Relaxed structures: P63/mmc Er(0001) on P-3m1 Ta2C(0001)

3 cells of Er(0001) on 4 of Ta2C(0001), with [01-10] along [11-20]; the film is strained by +0.4% and +0.4% in the plane and −0.3% along its normal. The learned potential PET-MAD placed the film on the substrate, for up to three pairs of terminations. DFT then relaxed up to 6 Å on each side of the interface, with the rest of the substrate held and the rest of the film rigid, and the same atoms of each slab alone.

The strained slab of P63/mmc Er(0001) alone (Er15), relaxed in r2SCAN+rVV10:
15
Lattice="6.2052 0 0 -3.1026 5.3739 0 0 0 25.6" pbc="T T F"
Er 1.026 1.69 7.35
Er 4.129 3.481 7.349
Er 1.026 5.273 7.347
Er 5.175 1.712 10.046
Er 2.072 3.504 10.045
Er -1.03 5.295 10.045
Er 1.036 1.708 12.81
Er 4.139 3.5 12.81
Er 1.036 5.291 12.81
Er 5.17 1.701 15.69
Er 2.067 3.492 15.69
Er -1.035 5.284 15.69
Er 1.035 1.695 18.453
Er 4.138 3.486 18.453
Er 1.035 5.277 18.453
